Relaxed crystal structures

Zr2HgBi2N (P-3m1), relaxed in r2SCAN:
{"group": "P-3m1", "cell": {"a": 3.365, "c": 14.374}, "sites": [["Zr", "2d", "1/3", "2/3", 0.0853], ["Bi", "2d", "1/3", "2/3", 0.74], ["Hg", "1b", 0, 0, 0.5], ["N", "1a", 0, 0, 0]]}

Hf4Hg4N3 (P-6m2), relaxed in r2SCAN:
{"group": "P-6m2", "cell": {"a": 3.205, "c": 21.17}, "sites": [["N", "1a", 0, 0, 0], ["Hf", "2h", "1/3", "2/3", 0.068], ["N", "2i", "2/3", "1/3", 0.126], ["Hf", "2g", 0, 0, 0.1867], ["Hg", "2h", "1/3", "2/3", 0.2993], ["Hg", "2h", "1/3", "2/3", 0.4323]]}

PbHg2Zr4N3 (P-3m1), relaxed in r2SCAN:
{"group": "P-3m1", "cell": {"a": 3.3, "c": 17.853}, "sites": [["N", "1a", 0, 0, 0], ["Zr", "2d", "1/3", "2/3", 0.0752], ["N", "2d", "1/3", "2/3", 0.8535], ["Zr", "2c", 0, 0, 0.215], ["Hg", "2d", "1/3", "2/3", 0.3469], ["Pb", "1b", 0, 0, 0.5]]}

BiHg2Zr4N3 (P-3m1), relaxed in r2SCAN:
{"group": "P-3m1", "cell": {"a": 3.298, "c": 18.042}, "sites": [["N", "1a", 0, 0, 0], ["Zr", "2d", "1/3", "2/3", 0.0746], ["N", "2d", "1/3", "2/3", 0.8552], ["Zr", "2c", 0, 0, 0.2132], ["Hg", "2d", "1/3", "2/3", 0.3441], ["Bi", "1b", 0, 0, 0.5]]}

BiHg2Hf4N3 (P-6m2), relaxed in r2SCAN:
{"group": "P-6m2", "cell": {"a": 3.226, "c": 18.435}, "sites": [["N", "1a", 0, 0, 0], ["Hf", "2h", "1/3", "2/3", 0.078], ["N", "2i", "2/3", "1/3", 0.1442], ["Hf", "2g", 0, 0, 0.2134], ["Hg", "2h", "1/3", "2/3", 0.342], ["Bi", "1b", 0, 0, 0.5]]}
